Relaxed structures: P4/mmm TiAl(110) on Fm-3m CaS(100)

1 cell of TiAl(110) on 1 of CaS(100), with [001] along [011]; the film is strained by +1.3% and −1.0% in the plane and −0.1% along its normal. The learned potential PET-MAD placed the film on the substrate, for up to three pairs of terminations. DFT then relaxed up to 6 Å on each side of the interface, with the rest of the substrate held and the rest of the film rigid, and the same atoms of each slab alone.

The interface (6 Al, 7 Ca, 7 S and 6 Ti atoms), relaxed in r2SCAN+rVV10:
26
Lattice="4.0193 0 0 0 4.0193 0 0 0 43.2" pbc="T T F"
S 2.013 2.008 6.747
Ca 0.003 4.017 6.829
Ca 2.012 2.009 9.587
S 0.001 4.019 9.622
Ca 0 0 12.445
S 2.01 2.01 12.445
S 0 0 15.287
Ca 2.01 2.01 15.287
Ca 0 0 18.129
S 2.01 2.01 18.129
S 0 0 20.953
Ca 2.01 2.01 20.978
Ca 0.001 0 23.743
S 2.011 2.009 23.838
Ti 2.012 2.01 26.431
Al 0.002 0.001 26.746
Al 0.002 2.011 28.523
Ti 2.012 0.001 28.599
Al 0.002 0.001 30.539
Ti 2.012 2.011 30.568
Ti 2.013 0.001 32.529
Al 0.002 2.012 32.531
Al 0.001 0.002 34.532
Ti 2.01 2.011 34.491
Al 4.017 2.01 36.461
Ti 2.008 4.018 36.462

The strained slab of P4/mmm TiAl(110) alone (6 Al and 6 Ti atoms), relaxed in r2SCAN+rVV10:
12
Lattice="4.0193 0 0 0 4.0193 0 0 0 23.04" pbc="T T F"
Al 0.007 0.004 6.6
Ti 2.017 2.013 6.615
Al 0.007 2.014 8.508
Ti 2.017 0.004 8.573
Al 0.007 0.004 10.52
Ti 2.017 2.014 10.529
Ti 2.018 0.004 12.495
Al 0.007 2.014 12.497
Al 0.006 0.004 14.498
Ti 2.015 2.013 14.457
Ti 2.013 0.001 16.428
Al 0.003 2.013 16.427
